Relaxed structures from a DFT study of AlCl3 adsorbed on fluorinated bixbyite Y2O3(111), with 9.3 F per nm²

They can include metastable forms and reference structures, such as a clean host or a free molecule. Learned potentials proposed many of the starting structures, and made any amorphous part.

A slab (F18O63Y48), relaxed in r2SCAN+rVV10 with the first 40 atoms held:
129
Lattice="14.9658 0 0 -7.4829 12.9608 0 0 0 25" pbc="T T F"
O -0.028 6.558 5
O -1.793 9.699 5
O 1.81 9.658 5.001
O 3.585 6.307 5.317
O -3.818 6.697 5.316
O 0.222 12.912 5.317
O 9.199 3.11 5.449
O 7.665 6.412 5.45
O 10.955 0.029 5.457
O 5.573 3.434 5.451
O 2.027 3.454 5.459
O 9.457 9.473 5.458
Y 7.277 2.026 5.811
Y 9.565 5.29 5.811
Y 5.596 5.64 5.811
Y -0.003 8.639 5.75
Y -1.866 5.791 5.893
Y 3.393 8.45 5.894
Y -1.538 11.675 5.894
Y 11.103 2.109 6.04
Y 3.754 2.286 6.041
Y 1.62 5.535 6.039
Y 7.582 8.562 6.041
Y -3.504 8.785 6.039
Y 1.873 11.597 6.039
Y 0.318 2.337 6.259
Y -5.621 11.512 6.259
Y 5.294 12.068 6.259
O 1.976 0.774 6.368
O 13.301 1.325 6.368
O 7.161 10.857 6.368
O 5.379 0.816 6.641
O 11.563 4.25 6.64
O 5.496 7.889 6.642
O -0.355 4.382 6.806
O 3.86 10.463 6.805
O -3.515 11.072 6.805
O -1.696 7.598 7.076
O 1.743 7.694 7.076
O -0.058 10.624 7.076
O 7.548 2.286 7.984
O 5.681 5.309 7.973
O 9.227 5.395 7.982
O 11.056 1.891 8.205
O 3.575 2.446 8.213
O 7.795 8.619 8.213
O 1.982 5.157 8.348
O 2.049 12.114 8.342
O 0.321 2.217 8.427
O -4.04 8.643 8.352
O -5.743 11.554 8.421
O 5.407 12.133 8.423
Y 2.064 0.861 8.849
Y 11.04 4.175 8.831
Y 5.821 7.45 8.82
Y 5.586 1.319 8.903
Y 13.179 1.356 8.862
Y 7.2 10.743 8.862
Y 0.006 4.378 9.004
Y -3.712 10.756 8.996
Y 3.692 10.785 8.995
Y 9.124 1.187 9.115
Y 3.941 4.467 9.124
Y 9.361 7.296 9.133
Y 7.485 4.312 9.157
Y 1.856 7.304 9.197
Y -2.107 7.698 9.196
Y 0.237 10.918 9.19
O -3.506 12.891 9.611
F -0.004 0.008 9.71
O 7.254 0.039 9.748
O -1.969 3.472 9.686
O -0.196 6.566 9.685
O 1.92 9.536 9.707
O 5.455 9.507 9.671
O -1.729 9.843 9.692
O 11.286 6.217 9.845
O 3.918 6.674 9.828
O 5.681 3.287 9.903
O 9.345 3.312 9.961
O 7.419 6.412 9.967
O 12.912 0.999 11.146
O 1.933 1.197 11.142
O 7.582 10.688 11.171
O 0.191 4.284 11.285
O -3.929 10.684 11.314
O 3.768 11.018 11.297
O 9.443 0.942 11.368
O 3.559 4.272 11.366
O 9.383 7.715 11.38
O 1.821 7.462 11.512
O -1.96 7.655 11.512
O 0.101 10.842 11.504
O 5.565 1.139 11.576
F 5.662 7.572 11.637
O 7.477 4.277 11.702
F 11.2 4.26 11.707
Y 3.733 0.011 11.815
Y 5.62 9.828 11.829
Y 0.008 0.125 11.927
Y -1.714 3.149 11.904
Y -0.072 6.471 11.934
Y -1.845 9.793 11.937
Y 7.409 0.02 11.974
Y 5.515 3.245 12.048
Y 3.644 6.407 12.018
Y -3.742 6.557 12.03
Y 1.911 9.698 11.954
Y 9.292 3.128 12.098
Y 7.555 6.425 12.096
Y 11.231 0.011 12.262
Y 1.76 3.143 12.319
Y 9.31 9.757 12.252
O -0.082 2.05 12.905
F -1.834 5.317 12.934
F 3.812 8.732 12.913
F -0.008 8.658 13.026
F -1.995 11.828 12.985
F 5.756 11.871 13.017
F -5.705 11.995 13.022
F 11.267 2.133 13.145
F 5.485 5.46 13.079
F 9.427 5.517 13.107
F 7.431 8.693 13.129
F 7.643 1.991 13.187
F 3.626 2.123 13.186
F 1.85 5.342 13.219
F -3.834 8.659 13.227
F 2.026 11.804 13.233
